Relaxed structures from a DFT study of gaseous HfCl(OEt); name: chloro(ethoxo)hafnium

They can include metastable forms and fragments. An ion may have rearranged or come apart. Learned potentials proposed many of the starting structures.

The neutral form of HfCl(OEt) (2 C, 1 Cl, 5 H, 1 Hf and 1 O atoms, singlet), relaxed in ωB97X-D3(BJ):
10
pbc="F F F"
Hf -0.649 0.65 -2.448
Cl -2.421 -0.072 -3.812
C -0.089 -0.509 1.218
C 0.879 0.345 0.421
O 0.371 0.622 -0.865
H -1.047 0.005 1.333
H 0.316 -0.715 2.212
H -0.265 -1.461 0.711
H 1.062 1.299 0.926
H 1.841 -0.164 0.305

The cation of HfCl(OEt) (2 C, 1 Cl, 5 H, 1 Hf and 1 O atoms, charge +1, doublet), relaxed in ωB97X-D3(BJ):
10
pbc="F F F"
Hf -0.912 -1.859 1.749
Cl 1.02 -1.456 2.857
C 0.669 0.769 -0.445
C -0.66 0.131 -0.773
O -1.015 -0.833 0.249
H 1.465 0.022 -0.407
H 0.92 1.492 -1.224
H 0.626 1.298 0.509
H -1.475 0.855 -0.801
H -0.638 -0.42 -1.714

The anion of HfCl(OEt) (2 C, 1 Cl, 5 H, 1 Hf and 1 O atoms, charge -1, doublet), relaxed in ωB97X-D3(BJ):
10
pbc="F F F"
Hf -0.571 1.229 -2.298
Cl -1.072 1.764 -4.638
C 0.32 -1.137 0.938
C 0.103 0.37 0.849
O -0.176 0.769 -0.444
H -0.575 -1.665 0.596
H 0.541 -1.442 1.968
H 1.152 -1.433 0.294
H -0.724 0.657 1.517
H 1.002 0.889 1.216
